Relaxed structures from a DFT study of a vacancy of As next to a vacancy of Ga in GaAs (F-43m)

They can include metastable forms and reference structures, such as a clean host or a free molecule. Learned potentials proposed many of the starting structures, and made any amorphous part.

A periodic cell (127 As and 127 Ga atoms, charge -2), relaxed in r2SCAN:
254
Lattice="-11.3357 11.3357 11.3357 11.3357 -11.3357 11.3357 11.3357 11.3357 -11.3357" pbc="T T T"
Ga 11.411 8.588 -8.577
Ga 8.586 11.413 -8.577
As 7.094 7.097 -7.096
As 12.743 7.106 -7.1
As 9.923 9.925 -7.112
As 7.103 12.746 -7.1
Ga 11.345 5.68 -5.682
Ga 8.52 8.523 -5.693
Ga 14.175 8.488 -5.67
Ga 11.325 11.327 -5.681
Ga 8.485 14.178 -5.67
As 9.916 7.087 -4.259
As 7.084 9.919 -4.259
As 12.752 9.912 -4.254
As 9.909 12.755 -4.254
As 15.598 7.07 -4.246
As 7.068 15.601 -4.246
Ga 8.503 5.666 -2.846
Ga 14.181 5.654 -2.829
Ga 5.663 8.506 -2.846
Ga 11.338 8.496 -2.839
Ga 8.494 11.341 -2.839
Ga 5.651 14.184 -2.829
As 7.072 1.417 -1.419
As 12.756 1.418 -1.415
As 9.916 4.245 -1.423
As 15.602 4.24 -1.415
As 4.259 4.262 -1.45
As 7.083 7.086 -1.427
As 12.756 7.078 -1.419
As 4.243 9.919 -1.423
As 9.915 9.917 -1.423
As 1.415 12.759 -1.414
As 7.075 12.759 -1.419
As 4.237 15.604 -1.415
Ga 11.335 -0.002 0
Ga 17.046 0.005 -0.001
Ga 8.496 2.828 -0.007
Ga 14.182 2.833 0.008
Ga 5.677 5.68 0.01
Ga 11.337 5.661 -0.005
Ga 2.825 8.499 -0.007
Ga 8.5 8.503 -0.002
Ga 5.658 11.34 -0.004
Ga 11.333 11.335 -0.004
Ga 2.83 14.185 0.008
Ga 0.002 17.049 -0.001
Ga 3.038 3.041 0.236
As 1.246 -1.237 1.262
As -1.24 1.249 1.262
As 12.754 -1.418 1.419
As 18.462 -1.405 1.41
As 9.913 1.414 1.417
As 15.602 1.417 1.417
As 7.079 4.242 1.419
As 12.755 4.255 1.422
As 4.239 7.082 1.419
As 9.915 7.077 1.409
As 1.411 9.916 1.417
As 7.074 9.918 1.409
As -1.421 12.757 1.419
As 4.252 12.758 1.422
As 1.414 15.604 1.417
As -1.408 18.465 1.41
As 4.234 1.358 1.466
As 1.355 4.237 1.466
Ga 17.034 -2.807 2.808
Ga 2.717 -0.116 2.809
Ga 8.482 -0.008 2.821
Ga 14.179 0.006 2.83
Ga -0.118 2.72 2.809
Ga 5.661 2.831 2.85
Ga 11.333 2.834 2.833
Ga 17.025 2.84 2.834
Ga 8.498 5.666 2.835
Ga 14.168 5.683 2.847
Ga -0.011 8.485 2.821
Ga 5.663 8.5 2.835
Ga 11.332 8.497 2.827
Ga 2.832 11.336 2.833
Ga 8.495 11.335 2.827
Ga 0.003 14.182 2.83
Ga 5.68 14.171 2.848
Ga -2.81 17.037 2.808
Ga 2.837 17.028 2.834
Ga 2.828 5.664 2.85
As 9.909 -1.423 4.248
As 15.595 -1.416 4.244
As 1.405 1.408 4.246
As 12.754 1.419 4.249
As 7.077 7.08 4.247
As -1.426 9.912 4.248
As 9.901 9.903 4.226
As 1.417 12.757 4.25
As -1.419 15.597 4.244
As 4.244 -1.416 4.253
As 7.081 1.407 4.259
As -1.419 4.246 4.253
As 4.24 4.243 4.265
As 9.919 4.252 4.251
As 15.59 4.259 4.252
As 1.404 7.084 4.259
As 12.75 7.107 4.266
As 4.249 9.922 4.251
As 7.105 12.753 4.267
As 4.257 15.592 4.252
Ga 5.69 -5.684 5.682
Ga 8.509 -2.856 5.677
Ga 14.173 -2.832 5.656
Ga 5.658 -0.018 5.674
Ga 11.331 0.001 5.66
Ga 17.013 0.012 5.654
Ga 2.808 2.81 5.665
Ga 8.499 2.837 5.669
Ga 14.167 2.847 5.67
Ga -0.021 5.661 5.673
Ga 5.663 5.666 5.672
Ga 11.327 5.682 5.675
Ga -2.859 8.511 5.677
Ga 2.834 8.502 5.669
Ga 8.493 8.496 5.673
Ga -0.002 11.333 5.66
Ga 5.68 11.33 5.675
Ga 11.306 11.309 5.656
Ga -2.835 14.176 5.655
Ga 2.844 14.17 5.67
As 9.931 -4.282 7.095
As 15.586 -4.256 7.076
As 7.094 -1.43 7.09
As 12.75 -1.418 7.078
As 4.248 1.412 7.088
As 9.919 1.418 7.086
As 15.585 1.421 7.081
As 1.409 4.251 7.087
As 7.084 4.251 7.088
As 12.752 4.265 7.087
As -1.433 7.097 7.09
As 4.249 7.087 7.088
As 9.921 7.096 7.087
As -4.284 9.934 7.095
As 1.415 9.922 7.086
As 7.093 9.924 7.087
As 12.703 9.958 7.127
As 9.955 12.706 7.127
As -1.421 12.753 7.078
As 4.262 12.755 7.088
As -4.258 15.589 7.076
As 1.418 15.588 7.081
Ga 8.618 -5.797 8.531
Ga 14.139 -5.671 8.468
Ga 5.708 -2.88 8.509
Ga 11.338 -2.842 8.498
Ga 2.837 -0.017 8.5
Ga 8.505 -0.005 8.503
Ga 14.162 0.007 8.496
Ga -0.02 2.84 8.5
Ga 5.665 2.832 8.5
Ga 11.333 2.849 8.502
Ga -2.883 5.71 8.509
Ga 2.829 5.668 8.5
Ga 8.5 5.686 8.499
Ga 14.135 5.708 8.529
Ga -0.007 8.508 8.503
Ga 5.684 8.502 8.499
Ga -5.799 8.62 8.53
Ga -2.845 11.34 8.498
Ga 2.846 11.336 8.502
Ga -5.673 14.142 8.468
Ga 5.705 14.138 8.529
Ga 0.004 14.165 8.496
Ga 11.232 8.577 8.571
Ga 8.575 11.235 8.571
As 10.085 -7.298 9.885
As 7.148 -4.32 9.91
As 12.75 -4.262 9.917
As 4.272 -1.441 9.912
As 9.92 -1.425 9.921
As 1.414 1.417 9.912
As 7.089 1.417 9.918
As -1.444 4.275 9.912
As 4.255 4.258 9.917
As 9.925 4.269 9.918
As 1.414 7.091 9.918
As 7.108 7.111 9.926
As 12.738 7.14 9.925
As -4.323 7.15 9.91
As -1.428 9.923 9.921
As 4.266 9.928 9.918
As -7.3 10.087 9.886
As 7.137 12.74 9.925
As 10.086 10.089 10.069
Ga 5.691 -5.686 11.344
Ga 11.324 -5.725 11.288
Ga 8.508 -2.859 11.335
Ga 2.84 -2.84 11.335
Ga 5.672 -0.007 11.331
Ga 11.331 0.002 11.336
Ga -2.842 2.842 11.335
Ga 2.834 2.837 11.327
Ga 8.511 2.847 11.325
Ga -5.689 5.694 11.344
Ga -0.01 5.675 11.331
Ga 5.685 5.688 11.32
Ga -2.862 8.511 11.335
Ga 2.844 8.513 11.325
Ga 8.59 8.593 11.256
Ga -5.727 11.327 11.288
Ga 8.608 -8.592 11.414
Ga -8.594 8.61 11.414
As 7.115 -7.107 12.732
As 4.258 -4.256 12.749
As 9.926 -4.288 12.738
As 1.417 -1.418 12.746
As 7.087 -1.428 12.749
As -1.421 1.42 12.746
As 4.253 1.416 12.743
As -4.258 4.261 12.749
As 1.413 4.255 12.743
As 7.098 4.265 12.741
As -7.109 7.117 12.732
As -1.43 7.09 12.749
As 4.262 7.101 12.741
As -4.29 9.929 12.738
Ga 5.682 2.843 14.145
Ga 2.84 5.684 14.145
Ga 8.492 -5.685 14.171
Ga 5.659 -2.83 14.176
Ga 2.825 0.011 14.168
Ga 8.492 0.001 14.171
Ga 0.009 2.828 14.168
Ga -2.832 5.661 14.176
Ga -5.688 8.495 14.172
Ga -0.002 8.495 14.171
As 4.267 4.269 15.546
As 7.078 -4.248 15.587
As 4.235 -1.409 15.589
As 1.414 1.417 15.591
As 7.067 1.42 15.591
As -1.412 4.238 15.589
As -4.25 7.081 15.587
As 1.417 7.07 15.591
Ga 5.649 -5.643 17.018
Ga 2.805 -2.781 17.046
Ga 5.629 0.014 17.021
Ga -2.783 2.809 17.047
Ga 2.864 2.867 16.969
Ga 0.011 5.631 17.021
Ga 5.675 5.678 16.979
As 4.223 -4.222 18.434
As 4.186 1.425 18.433
As -4.225 4.226 18.435
As 1.422 4.189 18.433
Ga 2.437 0.37 19.904
Ga 0.371 2.436 19.905

A periodic cell (127 As and 127 Ga atoms, charge -2), relaxed in HSE06:
254
Lattice="-11.3671 11.3671 11.3671 11.3671 -11.3671 11.3671 11.3671 11.3671 -11.3671" pbc="T T T"
Ga 11.472 8.599 -8.599
As 9.96 9.954 -7.158
Ga 8.559 8.554 -5.722
Ga 8.521 14.211 -5.706
As 12.786 4.265 -4.261
As 4.279 7.112 -4.275
As 9.945 7.109 -4.274
As 7.117 9.95 -4.279
As 12.78 9.947 -4.278
As 4.27 12.786 -4.271
As 7.097 15.632 -4.266
As 4.234 18.488 -4.235
Ga 8.527 5.687 -2.853
Ga 5.7 8.532 -2.854
Ga 11.368 8.528 -2.854
Ga 8.528 11.377 -2.855
Ga 5.661 2.844 -2.846
Ga 11.368 2.843 -2.84
Ga 17.053 2.863 -2.836
Ga 2.858 5.684 -2.848
Ga 14.209 5.688 -2.842
Ga 2.85 11.368 -2.849
Ga 5.671 14.224 -2.841
As 7.088 1.422 -1.418
As 12.793 1.423 -1.415
As 18.483 1.478 -1.358
As 4.244 4.25 -1.412
As 9.944 4.263 -1.421
As 15.63 4.275 -1.408
As 1.429 7.104 -1.421
As 7.105 7.102 -1.422
As 12.785 7.108 -1.419
As 4.271 9.946 -1.425
As 9.947 9.95 -1.425
As 1.424 12.782 -1.422
As 7.102 12.795 -1.424
As 4.242 15.647 -1.419
As 1.384 18.514 -1.369
Ga 2.758 2.769 -0.076
Ga 5.639 0.001 -0.003
Ga 11.367 0.001 0.004
Ga 8.515 2.839 -0.004
Ga 14.228 2.831 0.012
Ga 0.01 5.672 0.011
Ga 5.673 5.672 -0.01
Ga 11.371 5.678 0.002
Ga 2.849 8.522 -0.003
Ga 8.532 8.521 -0.004
Ga 0.002 11.364 0.002
Ga 5.692 11.364 -0.002
Ga 2.848 14.203 0.003
Ga 0.029 17.038 0.03
Ga 5.67 17.06 0.008
As 1.251 21.471 1.252
As 12.798 -1.417 1.419
As 4.22 1.417 1.412
As 9.944 1.424 1.424
As 15.67 1.407 1.413
As 1.416 4.238 1.417
As 7.096 4.257 1.423
As 12.797 4.262 1.43
As -1.422 7.104 1.43
As 4.262 7.098 1.423
As 9.948 7.099 1.425
As 15.62 7.111 1.437
As 1.423 9.941 1.424
As 7.112 9.942 1.423
As -1.423 12.782 1.425
As 4.272 12.781 1.423
As 1.438 15.605 1.439
As -1.37 18.513 1.385
As 4.253 18.476 1.418
Ga 19.988 0.082 2.731
Ga 5.667 -2.843 2.843
Ga 11.374 -2.839 2.838
Ga 2.753 -0.079 2.754
Ga 8.514 -0.009 2.832
Ga 14.237 0.001 2.835
Ga -0.077 2.769 2.758
Ga 5.652 2.818 2.818
Ga 2.823 5.661 2.823
Ga 8.521 5.673 2.842
Ga -0.004 8.522 2.85
Ga 5.688 8.515 2.839
Ga 2.842 11.367 2.842
Ga 8.533 11.363 2.847
Ga 0.002 14.203 2.848
Ga 5.687 14.212 2.845
Ga 2.849 17.058 2.849
Ga 11.368 2.845 2.85
Ga 17.07 2.845 2.852
Ga -2.849 5.684 2.859
Ga 14.201 5.695 2.867
Ga 11.364 8.522 2.853
Ga -2.849 11.368 2.85
As 4.239 -1.412 4.24
As 15.703 -1.429 4.197
As 1.411 1.417 4.221
As 7.092 1.411 4.248
As 18.497 1.402 4.231
As -1.413 4.25 4.245
As -1.42 15.647 4.242
As -4.236 18.488 4.235
As 7.106 -4.258 4.263
As 9.948 -1.42 4.258
As 12.801 1.419 4.26
As 4.253 4.253 4.253
As 9.945 4.268 4.28
As 15.629 4.265 4.269
As -4.276 7.112 4.28
As 1.422 7.098 4.263
As 7.104 7.097 4.27
As 12.774 7.116 4.297
As -1.426 9.946 4.272
As 4.262 9.938 4.263
As 9.948 9.946 4.275
As -4.272 12.786 4.271
As 1.423 12.781 4.273
As 7.115 12.792 4.267
As 4.269 15.628 4.269
As 1.418 18.476 4.254
Ga 14.258 -2.833 5.642
Ga -0.004 0.001 5.64
Ga 5.687 -5.677 5.687
Ga 11.387 -5.676 5.693
Ga 2.843 -2.843 5.667
Ga 8.529 -2.842 5.686
Ga 5.665 -0.014 5.666
Ga 11.377 -0.004 5.679
Ga 17.071 0.009 5.658
Ga 2.817 2.818 5.653
Ga 8.519 2.818 5.669
Ga 14.206 2.85 5.693
Ga -0.011 5.672 5.674
Ga 5.675 5.661 5.675
Ga 11.354 5.701 5.722
Ga 17.026 5.7 5.703
Ga -2.855 8.532 5.7
Ga 2.839 8.515 5.688
Ga 8.556 8.493 5.688
Ga 11.377 11.319 5.744
Ga -0.003 11.364 5.693
Ga 5.671 11.378 5.672
Ga -2.842 14.224 5.671
Ga 2.844 14.212 5.687
Ga 0.007 17.06 5.671
Ga 14.087 8.558 5.82
As 7.113 -7.087 7.114
As 12.789 -7.1 7.111
As 4.262 -4.258 7.106
As 9.953 -4.258 7.107
As 7.099 -1.421 7.1
As 12.814 -1.426 7.082
As -1.419 1.422 7.089
As 4.248 1.411 7.093
As 9.949 1.412 7.102
As 7.086 4.222 7.087
As 1.422 4.257 7.096
As 12.782 4.267 7.12
As -1.423 7.102 7.106
As 4.269 7.097 7.104
As -4.279 9.95 7.118
As 1.422 9.942 7.112
As 7.092 9.914 7.093
As -1.425 12.795 7.103
As 4.267 12.792 7.115
As -4.267 15.632 7.098
As 9.938 7.115 7.167
As 12.614 9.913 7.327
Ga 8.299 11.629 8.3
Ga 5.685 -2.842 8.53
Ga 11.386 -2.842 8.521
Ga 2.831 -0.009 8.515
Ga 8.524 -0.007 8.524
Ga -0.004 2.839 8.515
Ga 5.668 2.818 8.519
Ga 11.358 2.842 8.534
Ga 8.493 5.647 8.493
Ga -2.853 5.687 8.527
Ga 2.842 5.673 8.522
Ga -0.005 8.521 8.532
Ga -2.855 11.377 8.529
Ga 2.846 11.363 8.533
Ga 11.487 -8.547 8.646
Ga 8.55 -5.684 8.551
Ga 14.157 5.728 8.554
Ga 5.687 8.493 8.556
Ga -5.723 8.554 8.56
Ga 10.991 8.58 8.929
As 4.258 -1.42 9.949
As 9.948 -1.426 9.948
As 1.423 1.424 9.945
As 7.101 1.412 9.95
As -1.422 4.263 9.945
As 4.279 4.268 9.946
As 9.948 4.268 9.949
As -4.275 7.109 9.946
As 1.425 7.099 9.949
As 7.167 7.115 9.938
As 4.274 9.946 9.948
As -1.425 9.95 9.948
As 9.957 -7.106 9.958
As 7.106 -4.258 9.954
As -7.159 9.954 9.961
As 12.607 -10.1 10.124
Ga 8.928 8.58 10.992
Ga 5.692 -5.676 11.388
Ga 2.838 -2.839 11.375
Ga 8.521 -2.842 11.387
Ga 0.003 0.001 11.368
Ga 5.678 -0.004 11.377
Ga -2.841 2.843 11.369
Ga 2.85 2.845 11.369
Ga 8.533 2.842 11.358
Ga 0.001 5.678 11.372
Ga 5.721 5.701 11.355
Ga -2.855 8.528 11.369
Ga 2.852 8.522 11.365
Ga 5.744 11.319 11.377
Ga 8.645 -8.547 11.488
Ga -8.6 8.599 11.473
As 10.124 -10.1 12.607
As 7.326 9.913 12.615
As 7.111 -7.1 12.79
As 1.418 -1.417 12.799
As 7.082 -1.426 12.815
As -1.416 1.423 12.794
As 4.259 1.419 12.802
As -4.262 4.265 12.787
As 1.43 4.262 12.797
As 7.119 4.267 12.783
As -1.42 7.108 12.786
As 4.296 7.116 12.775
As -4.279 9.947 12.781
Ga 5.819 8.558 14.088
Ga 2.834 0.001 14.238
Ga 0.011 2.831 14.229
Ga 5.692 2.85 14.207
Ga -2.843 5.688 14.21
Ga 2.867 5.695 14.202
Ga 8.553 5.728 14.158
Ga 5.641 -2.833 14.259
As -1.409 4.275 15.631
As 4.268 4.265 15.629
As 1.436 7.111 15.62
As 4.197 -1.429 15.704
As 1.412 1.407 15.671
Ga 5.702 5.7 17.027
Ga 5.657 0.009 17.072
Ga 2.851 2.845 17.071
Ga -2.837 2.863 17.053
As 4.23 1.402 18.497
As -1.359 1.478 18.484
Ga 2.731 0.082 19.988

A periodic cell (127 As and 127 Ga atoms, charge +1, net moment 1 μB), relaxed in DD-r2SCAN (8.6% exact exchange):
254
Lattice="-11.3151 11.3151 11.3151 11.3151 -11.3151 11.3151 11.3151 11.3151 -11.3151" pbc="T T T"
Ga 11.308 11.31 -11.308
Ga 11.312 8.489 -8.486
Ga 8.485 11.313 -8.486
As 12.746 7.082 -7.084
As 9.904 9.906 -7.066
As 7.079 12.74 -7.076
Ga 8.47 8.473 -5.692
Ga 8.492 14.131 -5.631
As 9.962 7.144 -4.261
As 12.741 4.25 -4.244
As 7.135 9.945 -4.246
As 4.246 12.736 -4.239
As 9.897 12.707 -4.216
As 7.072 15.549 -4.232
As 4.242 18.386 -4.243
Ga 8.809 5.39 -3.135
Ga 5.368 8.807 -3.116
Ga 16.974 2.833 -2.829
Ga 14.154 5.67 -2.825
Ga 5.679 14.124 -2.806
Ga 2.837 16.968 -2.824
Ga 11.309 8.611 -2.744
Ga 8.595 11.259 -2.697
As 12.739 1.412 -1.405
As 18.386 1.417 -1.415
As 4.219 4.232 -1.444
As 9.935 4.237 -1.373
As 15.563 4.251 -1.414
As 12.744 7.1 -1.435
As 1.409 12.74 -1.405
As 7.089 12.699 -1.396
As 4.253 15.549 -1.412
As 1.42 18.384 -1.414
As 4.238 9.945 -1.349
As 9.765 9.692 -1.247
Ga 11.237 11.237 -0.07
Ga 11.311 0.003 0
Ga 16.968 0.008 -0.005
Ga 2.793 2.802 0.021
Ga 8.471 2.801 -0.014
Ga 14.144 2.848 -0.001
Ga 19.795 2.826 0.004
Ga 11.331 5.744 0.009
Ga 2.793 8.473 -0.015
Ga -0.001 11.313 0.001
Ga 2.854 14.131 0.008
Ga 8.499 14.122 0.014
Ga 0.01 16.968 -0.001
Ga 2.828 19.795 0.005
Ga 5.787 11.259 0.111
Ga 5.349 5.39 0.324
As 7.238 9.692 1.281
As 1.415 -1.414 1.416
As 7.075 -1.418 1.418
As 12.727 -1.41 1.414
As 18.385 -1.408 1.409
As -1.417 1.415 1.417
As 4.242 1.412 1.42
As 9.901 1.426 1.416
As 15.554 1.425 1.414
As 1.405 4.248 1.423
As 12.722 4.268 1.413
As -1.422 7.074 1.423
As 9.886 7.13 1.402
As 1.419 9.906 1.419
As -1.413 12.73 1.414
As 4.269 12.707 1.412
As 9.895 12.687 1.411
As 7.076 15.548 1.416
As 1.426 15.551 1.412
As -1.408 18.389 1.408
As 7.112 4.237 1.45
As 4.223 7.144 1.477
Ga 5.658 -2.833 2.831
Ga 2.822 -0.005 2.84
Ga 8.484 0.003 2.827
Ga 14.135 0.014 2.822
Ga -0.008 2.824 2.841
Ga 16.969 2.838 2.828
Ga 11.311 2.855 2.827
Ga -2.832 5.653 2.84
Ga 8.494 5.744 2.847
Ga 14.145 5.672 2.833
Ga -0.001 8.489 2.828
Ga 11.307 8.52 2.822
Ga 5.741 8.611 2.824
Ga 8.415 11.237 2.752
Ga -2.823 11.31 2.823
Ga 2.845 11.322 2.834
Ga 0.01 14.139 2.822
Ga 5.664 14.132 2.835
Ga 2.84 16.966 2.824
Ga 5.642 2.81 2.864
Ga 2.801 5.656 2.863
As 4.248 -1.414 4.242
As 9.899 -1.41 4.242
As 15.557 -1.405 4.238
As 1.412 1.415 4.247
As 12.724 1.428 4.239
As 15.557 4.248 4.246
As 9.897 4.268 4.238
As 12.723 7.082 4.239
As -1.415 9.901 4.245
As 9.889 9.921 4.237
As 1.417 12.73 4.242
As 7.082 12.706 4.224
As -1.408 15.563 4.235
As 4.249 15.557 4.242
As 7.079 1.412 4.255
As -1.419 4.236 4.256
As 4.24 4.25 4.257
As -4.244 7.069 4.25
As 1.401 7.082 4.261
As 7.05 7.1 4.259
As 4.236 9.906 4.258
Ga 14.107 -2.808 5.622
Ga 16.97 0.026 5.642
Ga -2.809 14.117 5.624
Ga 8.479 14.128 5.642
Ga 0.032 16.971 5.632
Ga 5.66 -5.659 5.658
Ga 2.836 -2.824 5.663
Ga 8.478 -2.826 5.652
Ga 0.004 0.006 5.675
Ga 5.651 0 5.666
Ga 11.307 0.014 5.65
Ga 2.823 2.827 5.668
Ga 8.483 2.848 5.659
Ga 14.142 2.837 5.657
Ga -5.654 5.653 5.667
Ga -0.006 5.651 5.67
Ga 5.659 5.67 5.669
Ga 11.317 5.672 5.66
Ga -2.825 8.48 5.659
Ga 2.833 8.492 5.667
Ga 8.5 8.498 5.657
Ga -5.657 11.309 5.659
Ga 0.009 11.31 5.652
Ga 5.661 11.326 5.654
Ga 11.307 11.315 5.653
Ga 2.838 14.142 5.653
As 15.534 -4.271 7.049
As -4.274 15.547 7.049
As 4.251 -4.241 7.07
As 9.891 -4.244 7.065
As 1.428 -1.409 7.067
As 7.071 -1.413 7.073
As 12.723 -1.405 7.072
As 4.245 1.419 7.076
As 9.899 1.425 7.069
As 1.412 4.242 7.079
As 12.73 4.248 7.072
As 7.07 4.251 7.078
As -1.417 7.07 7.079
As 4.239 7.075 7.081
As 9.903 7.079 7.077
As -4.244 9.895 7.071
As 1.411 9.901 7.079
As 7.072 9.906 7.071
As -1.41 12.727 7.072
As 4.245 12.734 7.076
As 7.074 15.552 7.065
Ga 11.302 -8.486 8.486
Ga 8.477 -5.659 8.483
Ga 14.088 -5.64 8.496
Ga 5.654 -2.822 8.492
Ga 11.29 -2.818 8.473
Ga 2.824 0.011 8.491
Ga 8.48 0.008 8.483
Ga 14.126 0.026 8.485
Ga 0.005 2.817 8.494
Ga 5.656 2.833 8.489
Ga 11.313 2.838 8.484
Ga -2.824 5.648 8.496
Ga 2.827 5.656 8.491
Ga 8.49 5.664 8.488
Ga -5.656 8.48 8.489
Ga 0.001 8.482 8.489
Ga 5.661 8.493 8.484
Ga 11.321 8.487 8.49
Ga -8.487 11.309 8.488
Ga -2.819 11.297 8.478
Ga 2.835 11.315 8.482
Ga 8.485 11.316 8.485
Ga -5.645 14.104 8.501
Ga 0.034 14.125 8.473
As 9.891 -7.073 9.901
As 7.07 -4.242 9.9
As 12.69 -4.238 9.902
As 4.241 -1.409 9.903
As 9.894 -1.408 9.901
As 1.394 1.391 9.912
As 7.07 1.417 9.901
As -1.414 4.233 9.906
As 4.234 4.237 9.904
As 9.901 4.246 9.903
As -4.243 7.067 9.903
As 1.411 7.069 9.903
As 7.07 7.073 9.9
As -7.074 9.895 9.902
As -1.413 9.897 9.905
As 4.243 9.902 9.902
As 9.901 9.901 9.9
As -4.243 12.701 9.903
Ga 5.658 -5.651 11.32
Ga 11.29 -5.665 11.326
Ga 2.827 -2.817 11.33
Ga 8.481 -2.829 11.315
Ga 5.655 0.001 11.315
Ga 2.812 2.813 11.31
Ga 8.488 2.826 11.31
Ga -5.65 5.648 11.321
Ga -0.003 5.65 11.314
Ga 5.652 5.656 11.307
Ga -2.83 8.481 11.315
Ga 2.822 8.489 11.308
Ga 8.485 8.486 11.311
Ga -5.668 11.297 11.327
As 7.072 -7.069 12.732
As 4.247 -4.237 12.733
As 1.406 -1.394 12.719
As 7.07 -1.414 12.731
As 4.24 1.415 12.729
As 1.405 4.231 12.729
As 7.071 4.242 12.721
As -7.066 7.07 12.728
As -1.417 7.067 12.728
As 4.235 7.071 12.722
Ga 2.822 0 14.138
Ga -0.019 2.801 14.127
Ga 5.656 2.83 14.132
Ga -2.831 5.65 14.143
Ga 8.495 5.65 14.121
Ga 2.82 5.653 14.129
Ga -0.011 8.491 14.135
Ga 5.642 8.498 14.12
Ga 5.659 -2.828 14.151
As 7.064 1.408 15.549
As 1.401 7.064 15.546
As 7.072 7.077 15.521
As 4.241 -1.41 15.558
As 1.412 1.414 15.558
As -1.416 4.231 15.551
As 4.238 4.242 15.553
As -4.242 7.069 15.556
Ga 5.666 5.675 16.918
Ga 2.828 -2.824 16.973
Ga 2.822 2.827 16.968
Ga -0.016 5.653 16.965
As 1.413 -1.41 18.386
As -1.416 1.415 18.386
As 4.241 1.417 18.386
As 1.408 4.242 18.383
As 1.404 1.408 21.21
